Relaxed surfaces of Cu3Ge (Pmmn)

Miller indices refer to the conventional cell with roughly a = 4.2 Å, b = 5.2 Å, c = 4.5 Å. A slab's termination, or an adsorbate's site, needn't be the most stable one. Unless it was free, the lattice is the bulk crystal's, which may come from another functional.

A (001) slab with O added as an adsorbate (Cu24Ge8O), relaxed in r2SCAN with the first 16 atoms held:
33
Lattice="4.1729 5.2372 0 -4.1729 5.2372 0 0 0 21.7028" pbc="T T F"
Ge 1.043 1.309 5.93
Ge 1.043 6.546 5.93
Cu -3.13 3.928 6.021
Cu 1.043 3.928 6.021
Cu -1.043 2.589 6.548
Cu -1.043 5.267 6.548
Cu 3.13 5.267 6.548
Cu -1.043 7.826 6.548
Cu 1.043 2.596 8.162
Cu -3.13 5.26 8.162
Cu 1.043 5.26 8.162
Cu 1.043 7.833 8.162
Ge -1.043 3.928 8.717
Ge 3.13 3.928 8.717
Cu -1.043 1.309 8.827
Cu -1.043 6.546 8.827
Cu 1.028 3.938 10.347
Cu -3.117 3.962 10.381
Ge 1.057 6.542 10.45
Ge 1.049 1.319 10.493
Cu -1.024 7.892 11.01
Cu -1.036 2.624 11.067
Cu -1.052 5.237 11.074
Cu 3.138 5.217 11.115
Cu 1.036 2.701 12.619
Cu 1.08 5.21 12.618
Cu 1.062 7.895 12.59
Cu -3.057 5.296 12.71
Cu -0.938 6.544 13.224
Cu -1.078 1.486 13.344
Ge -1.009 3.967 13.309
Ge -1.1 8.996 13.35
O 3.886 5.155 14.154

A (001) slab with O added as an adsorbate (Cu24Ge8O), relaxed in r2SCAN with the first 16 atoms held:
33
Lattice="4.1729 5.2372 0 -4.1729 5.2372 0 0 0 21.7028" pbc="T T F"
Ge 1.043 1.309 5.93
Ge 1.043 6.546 5.93
Cu -3.13 3.928 6.021
Cu 1.043 3.928 6.021
Cu -1.043 2.589 6.548
Cu -1.043 5.267 6.548
Cu 3.13 5.267 6.548
Cu -1.043 7.826 6.548
Cu 1.043 2.596 8.162
Cu -3.13 5.26 8.162
Cu 1.043 5.26 8.162
Cu 1.043 7.833 8.162
Ge -1.043 3.928 8.717
Ge 3.13 3.928 8.717
Cu -1.043 1.309 8.827
Cu -1.043 6.546 8.827
Ge 1.043 1.309 10.426
Cu 1.043 3.939 10.392
Ge 1.043 6.546 10.447
Cu 1.043 9.154 10.392
Cu -1.054 2.62 11.067
Cu -1.032 5.236 11.067
Cu 3.119 5.236 11.067
Cu -1.032 7.857 11.067
Cu 1.043 2.826 12.597
Cu -3.13 5.03 12.597
Cu 1.043 5.306 12.743
Cu 1.043 7.787 12.743
Cu -0.92 1.309 13.327
Ge -1.043 3.928 13.279
Ge 3.13 3.928 13.279
Cu -1.166 6.546 13.327
O 1.043 1.309 13.811

A (001) slab with O added as an adsorbate (Cu24Ge8O), relaxed in r2SCAN with the first 16 atoms held:
33
Lattice="4.1729 5.2372 0 -4.1729 5.2372 0 0 0 21.7028" pbc="T T F"
Ge 1.043 1.309 5.93
Ge 1.043 6.546 5.93
Cu -3.13 3.928 6.021
Cu 1.043 3.928 6.021
Cu -1.043 2.589 6.548
Cu -1.043 5.267 6.548
Cu 3.13 5.267 6.548
Cu -1.043 7.826 6.548
Cu 1.043 2.596 8.162
Cu -3.13 5.26 8.162
Cu 1.043 5.26 8.162
Cu 1.043 7.833 8.162
Ge -1.043 3.928 8.717
Ge 3.13 3.928 8.717
Cu -1.043 1.309 8.827
Cu -1.043 6.546 8.827
Cu -3.132 3.942 10.362
Cu 1.045 3.942 10.362
Ge -3.107 6.553 10.476
Ge 1.02 6.553 10.476
Cu -1.043 2.641 11.004
Cu 3.13 5.226 11.019
Cu -1.043 7.845 11.1
Cu -1.043 5.198 11.16
Cu 1.046 2.69 12.627
Cu -3.14 5.237 12.624
Cu 1.054 5.237 12.624
Cu 1.041 7.927 12.627
Cu 3.13 6.491 13.219
Ge 3.13 3.968 13.303
Ge -1.043 3.677 13.396
Cu -1.043 6.712 13.372
O -1.043 5.142 14.384
